Relaxed structures from a DFT study of the reaction MoF6 → MoF5* + F* (dissociative adsorption) on bare Rh(111)

They can include metastable forms and reference structures, such as a clean host or a free molecule. Learned potentials proposed many of the starting structures, and made any amorphous part.

A slab (F6MoRh64, net moment 0.2 μB), relaxed in r2SCAN+rVV10 with the first 32 atoms held:
71
Lattice="10.7142 0 0 -5.3571 9.2788 0 0 0 25" pbc="T T F"
Rh 0 1.546 6
Rh 2.679 1.546 6
Rh 5.357 1.546 6
Rh 8.036 1.546 6
Rh -1.339 3.866 6
Rh 1.339 3.866 6
Rh 4.018 3.866 6
Rh 6.696 3.866 6
Rh -2.679 6.186 6
Rh 0 6.186 6
Rh 2.679 6.186 6
Rh 5.357 6.186 6
Rh -4.018 8.506 6
Rh -1.339 8.506 6
Rh 1.339 8.506 6
Rh 4.018 8.506 6
Rh 1.339 0.773 8.187
Rh 4.018 0.773 8.187
Rh 6.696 0.773 8.187
Rh 9.375 0.773 8.187
Rh 0 3.093 8.187
Rh 2.679 3.093 8.187
Rh 5.357 3.093 8.187
Rh 8.036 3.093 8.187
Rh -1.339 5.413 8.187
Rh 1.339 5.413 8.187
Rh 4.018 5.413 8.187
Rh 6.696 5.413 8.187
Rh -2.679 7.732 8.187
Rh 0 7.732 8.187
Rh 2.679 7.732 8.187
Rh 5.357 7.732 8.187
Rh 0 0 10.337
Rh 2.679 0.002 10.335
Rh 5.357 0.009 10.349
Rh 8.035 0.003 10.335
Rh 1.341 2.319 10.335
Rh 9.373 2.319 10.335
Rh 0 4.638 10.332
Rh 2.687 4.635 10.349
Rh 8.028 4.635 10.347
Rh -1.34 6.96 10.332
Rh 1.341 6.96 10.333
Rh 4.02 6.958 10.335
Rh 6.695 6.958 10.335
Rh 4.021 2.321 10.356
Rh 6.691 2.323 10.361
Rh 5.357 4.634 10.361
Rh 0 1.545 12.496
Rh 2.659 1.535 12.486
Rh 5.358 1.524 12.529
Rh 8.056 1.535 12.488
Rh -1.325 3.868 12.488
Rh 1.326 3.868 12.489
Rh 3.999 3.878 12.529
Rh 6.717 3.878 12.531
Rh -2.67 6.198 12.488
Rh 0 6.186 12.492
Rh 2.671 6.197 12.49
Rh 5.357 6.209 12.488
Rh -4.019 8.506 12.496
Rh -1.345 8.493 12.489
Rh 1.345 8.493 12.49
Rh 4.019 8.506 12.497
F 5.305 1.591 14.725
F 4.039 3.798 14.731
F 6.725 3.884 14.701
Mo 5.401 3.112 15.949
F 6.76 2.209 16.771
F 5.304 4.735 16.787
F 4.125 2.376 17.077

A slab (F6MoRh64, net moment 1.6 μB), relaxed in r2SCAN+rVV10 with the first 32 atoms held:
71
Lattice="10.7142 0 0 -5.3571 9.2788 0 0 0 25" pbc="T T F"
Rh 0 1.546 6
Rh 2.679 1.546 6
Rh 5.357 1.546 6
Rh 8.036 1.546 6
Rh -1.339 3.866 6
Rh 1.339 3.866 6
Rh 4.018 3.866 6
Rh 6.696 3.866 6
Rh -2.679 6.186 6
Rh 0 6.186 6
Rh 2.679 6.186 6
Rh 5.357 6.186 6
Rh -4.018 8.506 6
Rh -1.339 8.506 6
Rh 1.339 8.506 6
Rh 4.018 8.506 6
Rh 1.339 0.773 8.187
Rh 4.018 0.773 8.187
Rh 6.696 0.773 8.187
Rh 9.375 0.773 8.187
Rh 0 3.093 8.187
Rh 2.679 3.093 8.187
Rh 5.357 3.093 8.187
Rh 8.036 3.093 8.187
Rh -1.339 5.413 8.187
Rh 1.339 5.413 8.187
Rh 4.018 5.413 8.187
Rh 6.696 5.413 8.187
Rh -2.679 7.732 8.187
Rh 0 7.732 8.187
Rh 2.679 7.732 8.187
Rh 5.357 7.732 8.187
Rh 0.001 0 10.338
Rh 2.684 0.004 10.346
Rh 5.358 0.007 10.325
Rh 8.031 0.004 10.346
Rh 4.013 2.324 10.311
Rh 6.689 2.315 10.341
Rh 0.003 4.626 10.33
Rh -4.017 6.959 10.335
Rh -1.337 6.966 10.337
Rh 1.34 6.963 10.335
Rh 4.019 6.959 10.335
Rh 1.362 2.3 10.381
Rh 9.359 2.303 10.372
Rh 2.691 4.627 10.354
Rh 5.36 4.631 10.358
Rh 8.025 4.625 10.354
Rh 0.001 1.543 12.501
Rh 8.045 1.531 12.549
Rh -1.32 3.874 12.491
Rh 1.325 3.875 12.493
Rh 3.999 3.898 12.497
Rh 6.731 3.908 12.531
Rh -2.667 6.193 12.491
Rh 0.002 6.18 12.489
Rh 2.668 6.196 12.489
Rh 5.36 6.213 12.488
Rh -4.022 8.497 12.492
Rh -1.336 8.477 12.491
Rh 1.337 8.483 12.489
Rh 4.023 8.498 12.491
Rh 2.682 1.524 12.572
Rh 5.329 1.558 12.563
F 4.217 3.54 14.505
F 3.474 1.259 14.601
F 7.389 1.337 14.665
F 6.569 3.516 14.711
Mo 5.462 1.883 14.821
F 5.499 0.123 15.402
F 4.877 2.369 16.526

A slab (F6MoRh64, net moment 1.7 μB), relaxed in r2SCAN+rVV10 with the first 32 atoms held:
71
Lattice="10.7142 0 0 -5.3571 9.2788 0 0 0 25" pbc="T T F"
Rh 0 1.546 6
Rh 2.679 1.546 6
Rh 5.357 1.546 6
Rh 8.036 1.546 6
Rh -1.339 3.866 6
Rh 1.339 3.866 6
Rh 4.018 3.866 6
Rh 6.696 3.866 6
Rh -2.679 6.186 6
Rh 0 6.186 6
Rh 2.679 6.186 6
Rh 5.357 6.186 6
Rh -4.018 8.506 6
Rh -1.339 8.506 6
Rh 1.339 8.506 6
Rh 4.018 8.506 6
Rh 1.339 0.773 8.187
Rh 4.018 0.773 8.187
Rh 6.696 0.773 8.187
Rh 9.375 0.773 8.187
Rh 0 3.093 8.187
Rh 2.679 3.093 8.187
Rh 5.357 3.093 8.187
Rh 8.036 3.093 8.187
Rh -1.339 5.413 8.187
Rh 1.339 5.413 8.187
Rh 4.018 5.413 8.187
Rh 6.696 5.413 8.187
Rh -2.679 7.732 8.187
Rh 0 7.732 8.187
Rh 2.679 7.732 8.187
Rh 5.357 7.732 8.187
Rh 2.68 0.002 10.336
Rh 4.016 2.321 10.307
Rh 6.7 2.323 10.327
Rh 0.002 4.645 10.326
Rh 4.017 6.958 10.338
Rh 6.692 6.958 10.336
Rh 0.001 9.277 10.307
Rh 5.353 9.276 10.336
Rh 8.026 0.002 10.364
Rh 1.355 2.31 10.357
Rh 9.363 2.313 10.352
Rh 2.694 4.634 10.362
Rh 5.352 4.63 10.364
Rh 8.022 4.637 10.355
Rh -1.341 6.989 10.37
Rh 1.342 6.978 10.364
Rh 2.648 1.537 12.506
Rh 5.356 1.542 12.469
Rh 8.091 1.549 12.526
Rh 0.002 1.551 12.491
Rh -1.32 3.878 12.485
Rh 1.325 3.873 12.492
Rh 3.991 3.859 12.55
Rh 6.722 3.91 12.528
Rh -2.676 6.187 12.494
Rh -0.002 6.171 12.494
Rh 2.677 6.181 12.501
Rh 5.35 6.197 12.495
Rh -4.04 8.495 12.488
Rh -1.365 8.497 12.527
Rh 1.331 8.479 12.547
Rh 4.028 8.493 12.494
F 3.856 0.547 14.424
F 0.789 9.014 14.643
F 7.63 1.531 14.716
Mo 5.669 1.687 14.697
F 4.15 2.987 14.663
F 6.43 3.5 14.717
F 5.144 1.36 16.452

A slab (F6MoRh64, net moment 1.9 μB), relaxed in r2SCAN+rVV10 with the first 32 atoms held:
71
Lattice="10.7142 0 0 -5.3571 9.2788 0 0 0 25" pbc="T T F"
Rh 0 1.546 6
Rh 2.679 1.546 6
Rh 5.357 1.546 6
Rh 8.036 1.546 6
Rh -1.339 3.866 6
Rh 1.339 3.866 6
Rh 4.018 3.866 6
Rh 6.696 3.866 6
Rh -2.679 6.186 6
Rh 0 6.186 6
Rh 2.679 6.186 6
Rh 5.357 6.186 6
Rh -4.018 8.506 6
Rh -1.339 8.506 6
Rh 1.339 8.506 6
Rh 4.018 8.506 6
Rh 1.339 0.773 8.187
Rh 4.018 0.773 8.187
Rh 6.696 0.773 8.187
Rh 9.375 0.773 8.187
Rh 0 3.093 8.187
Rh 2.679 3.093 8.187
Rh 5.357 3.093 8.187
Rh 8.036 3.093 8.187
Rh -1.339 5.413 8.187
Rh 1.339 5.413 8.187
Rh 4.018 5.413 8.187
Rh 6.696 5.413 8.187
Rh -2.679 7.732 8.187
Rh 0 7.732 8.187
Rh 2.679 7.732 8.187
Rh 5.357 7.732 8.187
Rh 1.343 2.318 10.333
Rh 4.025 2.314 10.347
Rh 6.689 2.314 10.349
Rh 9.371 2.318 10.333
Rh -2.68 4.64 10.335
Rh 0 4.644 10.333
Rh 2.68 4.64 10.334
Rh 5.357 4.639 10.337
Rh -4.018 6.959 10.337
Rh -1.339 6.968 10.35
Rh 1.339 6.968 10.348
Rh 4.018 6.959 10.337
Rh -5.357 9.278 10.335
Rh -2.671 9.275 10.347
Rh 2.671 9.275 10.348
Rh 0.002 9.278 10.368
Rh 0 1.55 12.493
Rh 2.657 1.559 12.485
Rh 5.356 1.571 12.528
Rh 8.057 1.559 12.486
Rh -1.337 3.864 12.494
Rh 1.337 3.864 12.493
Rh 4.011 3.878 12.491
Rh 6.703 3.878 12.492
Rh -2.686 6.174 12.492
Rh -0.001 6.161 12.486
Rh 2.686 6.173 12.491
Rh 5.357 6.186 12.498
Rh -4.032 8.505 12.492
Rh -1.361 8.494 12.527
Rh 1.36 8.493 12.53
Rh 4.032 8.506 12.491
F 5.317 1.489 14.724
F 1.365 8.488 14.703
F -1.313 8.569 14.723
Mo 0.042 9.253 15.954
F 6.757 0.873 16.785
F -0.061 7.627 16.785
F 4.121 0.712 17.077

A slab (F6MoRh64, net moment 1.9 μB), relaxed in r2SCAN+rVV10 with the first 32 atoms held:
71
Lattice="10.7142 0 0 -5.3571 9.2788 0 0 0 25" pbc="T T F"
Rh 0 1.546 6
Rh 2.679 1.546 6
Rh 5.357 1.546 6
Rh 8.036 1.546 6
Rh -1.339 3.866 6
Rh 1.339 3.866 6
Rh 4.018 3.866 6
Rh 6.696 3.866 6
Rh -2.679 6.186 6
Rh 0 6.186 6
Rh 2.679 6.186 6
Rh 5.357 6.186 6
Rh -4.018 8.506 6
Rh -1.339 8.506 6
Rh 1.339 8.506 6
Rh 4.018 8.506 6
Rh 1.339 0.773 8.187
Rh 4.018 0.773 8.187
Rh 6.696 0.773 8.187
Rh 9.375 0.773 8.187
Rh 0 3.093 8.187
Rh 2.679 3.093 8.187
Rh 5.357 3.093 8.187
Rh 8.036 3.093 8.187
Rh -1.339 5.413 8.187
Rh 1.339 5.413 8.187
Rh 4.018 5.413 8.187
Rh 6.696 5.413 8.187
Rh -2.679 7.732 8.187
Rh 0 7.732 8.187
Rh 2.679 7.732 8.187
Rh 5.357 7.732 8.187
Rh 5.357 0 10.337
Rh 10.709 0.002 10.33
Rh 1.332 2.324 10.323
Rh 4.025 2.314 10.342
Rh -2.677 4.638 10.325
Rh 2.674 4.643 10.33
Rh 5.359 4.636 10.326
Rh -4.014 6.959 10.326
Rh 1.339 6.969 10.326
Rh -2.67 9.275 10.342
Rh 2.67 9.274 10.326
Rh 6.696 2.335 10.4
Rh 9.355 2.311 10.366
Rh -0.003 4.661 10.366
Rh 4.037 6.948 10.366
Rh -1.353 6.951 10.4
Rh 0.006 1.55 12.491
Rh 2.65 1.563 12.481
Rh 5.317 1.597 12.523
Rh -1.316 3.853 12.495
Rh 1.34 3.859 12.491
Rh 3.986 3.862 12.482
Rh 6.702 3.856 12.504
Rh -2.667 6.186 12.504
Rh 2.694 6.168 12.484
Rh 5.332 6.201 12.506
Rh -4.03 8.535 12.482
Rh -1.403 8.515 12.523
Rh 4.042 8.502 12.484
Rh 8.056 1.526 12.556
Rh 0.028 6.178 12.556
Rh 1.374 8.486 12.556
F 6.722 5.398 14.079
F 7.74 0.815 14.642
F 0.485 6.807 14.641
Mo 0.793 8.821 14.707
F 5.409 1.336 14.772
F -1.13 8.566 14.774
F 1.839 8.216 16.091

A slab (F6MoRh64, net moment 2.1 μB), relaxed in r2SCAN+rVV10 with the first 32 atoms held:
71
Lattice="10.7142 0 0 -5.3571 9.2788 0 0 0 25" pbc="T T F"
Rh 0 1.546 6
Rh 2.679 1.546 6
Rh 5.357 1.546 6
Rh 8.036 1.546 6
Rh -1.339 3.866 6
Rh 1.339 3.866 6
Rh 4.018 3.866 6
Rh 6.696 3.866 6
Rh -2.679 6.186 6
Rh 0 6.186 6
Rh 2.679 6.186 6
Rh 5.357 6.186 6
Rh -4.018 8.506 6
Rh -1.339 8.506 6
Rh 1.339 8.506 6
Rh 4.018 8.506 6
Rh 1.339 0.773 8.187
Rh 4.018 0.773 8.187
Rh 6.696 0.773 8.187
Rh 9.375 0.773 8.187
Rh 0 3.093 8.187
Rh 2.679 3.093 8.187
Rh 5.357 3.093 8.187
Rh 8.036 3.093 8.187
Rh -1.339 5.413 8.187
Rh 1.339 5.413 8.187
Rh 4.018 5.413 8.187
Rh 6.696 5.413 8.187
Rh -2.679 7.732 8.187
Rh 0 7.732 8.187
Rh 2.679 7.732 8.187
Rh 5.357 7.732 8.187
Rh 0.001 0.001 10.331
Rh 1.343 2.315 10.326
Rh 4.013 2.318 10.317
Rh -2.677 4.639 10.321
Rh -0.003 4.643 10.327
Rh 2.678 4.638 10.328
Rh 5.359 4.637 10.32
Rh -4.016 6.962 10.322
Rh 1.334 6.956 10.311
Rh 5.372 0.009 10.391
Rh 8.026 0.001 10.351
Rh 6.693 2.334 10.391
Rh 9.361 2.311 10.361
Rh -1.358 6.966 10.391
Rh 4.038 6.95 10.363
Rh -2.663 9.276 10.352
Rh 0.016 1.551 12.491
Rh 2.66 1.56 12.479
Rh -1.305 3.864 12.485
Rh 1.341 3.868 12.487
Rh 3.985 3.88 12.475
Rh 6.705 3.877 12.489
Rh -2.657 6.193 12.501
Rh 0.012 6.161 12.478
Rh 2.683 6.166 12.477
Rh 5.336 6.208 12.503
Rh -4.024 8.533 12.485
Rh 4.044 8.506 12.484
Rh 5.343 1.6 12.595
Rh 8.076 1.561 12.551
Rh -1.368 8.49 12.565
Rh 1.38 8.466 12.585
F 6.718 5.438 14.072
Mo 5.962 0.343 14.67
F 7.691 1.337 14.681
F 4.983 2.061 14.728
F 1.608 7.921 14.731
F -1.104 8.648 14.744
F 6.051 0.397 16.519

A slab (F6MoRh64, net moment 2 μB), relaxed in r2SCAN+rVV10 with the first 32 atoms held:
71
Lattice="10.7142 0 0 -5.3571 9.2788 0 0 0 25" pbc="T T F"
Rh 0 1.546 6
Rh 2.679 1.546 6
Rh 5.357 1.546 6
Rh 8.036 1.546 6
Rh -1.339 3.866 6
Rh 1.339 3.866 6
Rh 4.018 3.866 6
Rh 6.696 3.866 6
Rh -2.679 6.186 6
Rh 0 6.186 6
Rh 2.679 6.186 6
Rh 5.357 6.186 6
Rh -4.018 8.506 6
Rh -1.339 8.506 6
Rh 1.339 8.506 6
Rh 4.018 8.506 6
Rh 1.339 0.773 8.187
Rh 4.018 0.773 8.187
Rh 6.696 0.773 8.187
Rh 9.375 0.773 8.187
Rh 0 3.093 8.187
Rh 2.679 3.093 8.187
Rh 5.357 3.093 8.187
Rh 8.036 3.093 8.187
Rh -1.339 5.413 8.187
Rh 1.339 5.413 8.187
Rh 4.018 5.413 8.187
Rh 6.696 5.413 8.187
Rh -2.679 7.732 8.187
Rh 0 7.732 8.187
Rh 2.679 7.732 8.187
Rh 5.357 7.732 8.187
Rh 0.001 0.001 10.335
Rh 5.356 -0.001 10.337
Rh 4.026 2.317 10.332
Rh 0 4.63 10.323
Rh 2.68 4.632 10.33
Rh 5.356 4.638 10.322
Rh 8.036 4.633 10.32
Rh -4.018 6.964 10.325
Rh 1.336 6.971 10.336
Rh 2.685 0.006 10.362
Rh 8.026 0.005 10.356
Rh 1.359 2.305 10.366
Rh 6.689 2.34 10.36
Rh 9.358 2.305 10.365
Rh -1.362 6.958 10.38
Rh 4.037 6.951 10.368
Rh -0.001 1.547 12.5
Rh -1.311 3.857 12.485
Rh 1.334 3.872 12.491
Rh 3.991 3.888 12.48
Rh 6.697 3.874 12.484
Rh -2.658 6.185 12.498
Rh 0.011 6.155 12.48
Rh 2.67 6.176 12.487
Rh 5.328 6.21 12.504
Rh 1.368 8.45 12.517
Rh -4.037 8.528 12.488
Rh -1.366 8.452 12.525
Rh 4.026 8.511 12.492
Rh 2.68 1.57 12.559
Rh 5.356 1.583 12.562
Rh 8.035 1.559 12.556
F 6.722 5.423 14.075
F 3.466 1.648 14.648
F 7.257 1.632 14.642
Mo 5.359 0.898 14.709
F -1.19 8.644 14.77
F 1.177 8.635 14.781
F 5.364 2.09 16.105

A slab (F6MoRh64, net moment 2 μB), relaxed in r2SCAN+rVV10 with the first 32 atoms held:
71
Lattice="10.7142 0 0 -5.3571 9.2788 0 0 0 25" pbc="T T F"
Rh 0 1.546 6
Rh 2.679 1.546 6
Rh 5.357 1.546 6
Rh 8.036 1.546 6
Rh -1.339 3.866 6
Rh 1.339 3.866 6
Rh 4.018 3.866 6
Rh 6.696 3.866 6
Rh -2.679 6.186 6
Rh 0 6.186 6
Rh 2.679 6.186 6
Rh 5.357 6.186 6
Rh -4.018 8.506 6
Rh -1.339 8.506 6
Rh 1.339 8.506 6
Rh 4.018 8.506 6
Rh 1.339 0.773 8.187
Rh 4.018 0.773 8.187
Rh 6.696 0.773 8.187
Rh 9.375 0.773 8.187
Rh 0 3.093 8.187
Rh 2.679 3.093 8.187
Rh 5.357 3.093 8.187
Rh 8.036 3.093 8.187
Rh -1.339 5.413 8.187
Rh 1.339 5.413 8.187
Rh 4.018 5.413 8.187
Rh 6.696 5.413 8.187
Rh -2.679 7.732 8.187
Rh 0 7.732 8.187
Rh 2.679 7.732 8.187
Rh 5.357 7.732 8.187
Rh 0.01 0 10.344
Rh 2.681 0.005 10.34
Rh -1.333 2.317 10.321
Rh 1.343 2.317 10.323
Rh 4.014 2.313 10.34
Rh 6.684 2.318 10.334
Rh 2.686 4.633 10.34
Rh 8.025 4.646 10.319
Rh -1.345 6.971 10.344
Rh 1.342 6.958 10.326
Rh 4.021 6.957 10.331
Rh 5.351 0.004 10.351
Rh 8.04 0.023 10.364
Rh -0.017 4.623 10.364
Rh 5.356 4.617 10.407
Rh -4.02 6.982 10.37
Rh 0.001 1.548 12.479
Rh 5.407 1.526 12.509
Rh 8.051 1.514 12.496
Rh -1.314 3.882 12.498
Rh 1.327 3.879 12.484
Rh 6.686 3.89 12.502
Rh -2.675 6.193 12.485
Rh 0.016 6.179 12.487
Rh 2.68 6.189 12.486
Rh 5.35 6.195 12.502
Rh -1.296 8.447 12.519
Rh 1.368 8.475 12.484
Rh 4.018 8.492 12.491
Rh 2.656 1.56 12.574
Rh 4.003 3.876 12.558
Rh -4.025 8.511 12.561
F 8.025 3.104 14.065
F 3.511 3.261 14.648
Mo 3.214 1.25 14.731
F -3.722 9.252 14.658
F 5.138 1.516 14.756
F -1.393 8.746 14.793
F 2.157 1.862 16.104
